Relaxed surfaces of Ag2CdGeTeSe3 (P1)

Miller indices refer to the conventional cell with roughly a = 6.2 Å, b = 6.2 Å, c = 7.1 Å, alpha = 64.2°, beta = 64.2°, gamma = 90.0°. A slab's termination, or an adsorbate's site, needn't be the most stable one. Unless it was free, the lattice is the bulk crystal's, which may come from another functional.

A (010) slab (6 Ag, 3 Cd, 3 Ge, 9 Se and 3 Te atoms), relaxed in r2SCAN+rVV10 with the first 10 atoms held:
24
Lattice="6.0434 0 0 -3.0573 6.5031 0 0 0 29.8273" pbc="T T F"
Se -1.368 5.757 11.66
Ag 3.323 3.73 12.684
Te 4.598 1.433 13.484
Ag -0.405 5.919 14.066
Se 1.405 4.084 14.603
Ge 0.138 2.218 15.373
Se 1.525 0.454 16.147
Cd 2.985 4.85 16.565
Se -1.327 2.892 17.144
Ag 3.365 0.866 18.167
Te -0.845 4.346 7.566
Ag 3.129 5.856 8.127
Ag 3.258 3.083 8.949
Se 4.321 0.619 9.171
Ge 0.077 5.137 9.872
Se 1.471 3.391 10.7
Cd -0.016 1.234 11.13
Te 1.581 5.071 18.93
Ag -0.401 3.179 19.653
Se 1.356 1.221 19.959
Ge 3.105 5.861 20.907
Cd 3.431 1.779 21.421
Se -1.545 4.149 21.737
Se 4.845 0.041 22.673
